Relaxed surfaces of Ba3Sn2O7 (I4/mmm)

Miller indices refer to the conventional cell with roughly a = 4.1 Å, c = 21.5 Å. A slab's termination, or an adsorbate's site, needn't be the most stable one. Unless it was free, the lattice is the bulk crystal's, which may come from another functional.

A (001) slab with H added as an adsorbate (6 Ba, 1 H, 14 O and 4 Sn atoms, net moment 0.1 μB), relaxed in r2SCAN with the first 14 atoms held:
25
Lattice="4.148 4.148 0 -4.148 4.148 0 0 0 24.0655" pbc="T T F"
O 0 0 6.669
O 0 4.148 6.669
Ba -2.074 2.074 6.799
Ba 2.074 2.074 6.799
Sn 0 0 8.703
O 0 2.074 8.726
O -2.074 4.148 8.726
Sn 0 4.148 8.703
O 2.074 4.148 8.726
O 0 6.222 8.726
O 0 0 10.783
Ba -2.074 2.074 10.783
Ba 2.074 2.074 10.783
O 0 4.148 10.783
Sn 0 0 12.81
O -0.036 2.074 12.974
Sn 0 4.148 12.964
O 2.074 4.112 12.972
O -2.074 4.184 12.973
O 0.037 6.222 12.971
Ba -2.074 2.074 14.889
Ba 2.074 2.074 14.89
O 0.001 4.152 15.031
O -4.147 4.148 15.705
H -4.146 4.148 16.676

A (001) slab (6 Ba, 14 O and 4 Sn atoms), relaxed in r2SCAN with the first 14 atoms held:
24
Lattice="4.148 4.148 0 -4.148 4.148 0 0 0 24.0655" pbc="T T F"
O 0 0 6.669
O 0 4.148 6.669
Ba -2.074 2.074 6.799
Ba 2.074 2.074 6.799
Sn 0 0 8.703
O 0 2.074 8.726
O -2.074 4.148 8.726
Sn 0 4.148 8.703
O 2.074 4.148 8.726
O 0 6.222 8.726
O 0 0 10.783
Ba -2.074 2.074 10.783
Ba 2.074 2.074 10.783
O 0 4.148 10.783
O -0.01 2.075 12.838
O 2.074 4.139 12.838
O -2.074 4.158 12.838
O 0.01 6.222 12.838
Sn 0 0 12.861
Sn 0 4.148 12.862
Ba -2.074 2.075 14.766
Ba 2.074 2.074 14.766
O 0 0.001 14.897
O 0 4.149 14.896

A (001) slab with H added as an adsorbate (6 Ba, 1 H, 14 O and 4 Sn atoms, net moment 1 μB), relaxed in HSE06+D4 with the first 14 atoms held:
25
Lattice="4.148 4.148 0 -4.148 4.148 0 0 0 24.0655" pbc="T T F"
O 0 0 6.669
O 0 4.148 6.669
Ba -2.074 2.074 6.799
Ba 2.074 2.074 6.799
Sn 0 0 8.703
O 0 2.074 8.726
O -2.074 4.148 8.726
Sn 0 4.148 8.703
O 2.074 4.148 8.726
O 0 6.222 8.726
O 0 0 10.783
Ba -2.074 2.074 10.783
Ba 2.074 2.074 10.783
O 0 4.148 10.783
Sn 0.001 0.011 12.8
O -0.238 2.094 12.856
O 2.053 3.92 12.875
Sn -0.001 4.134 12.886
O -2.053 4.368 12.87
O 0.211 6.2 12.877
Ba -1.995 6.214 14.831
Ba 2.017 6.205 14.828
O 0.003 4.155 14.918
O 0.01 7.869 15.937
H 0.017 7.89 16.9
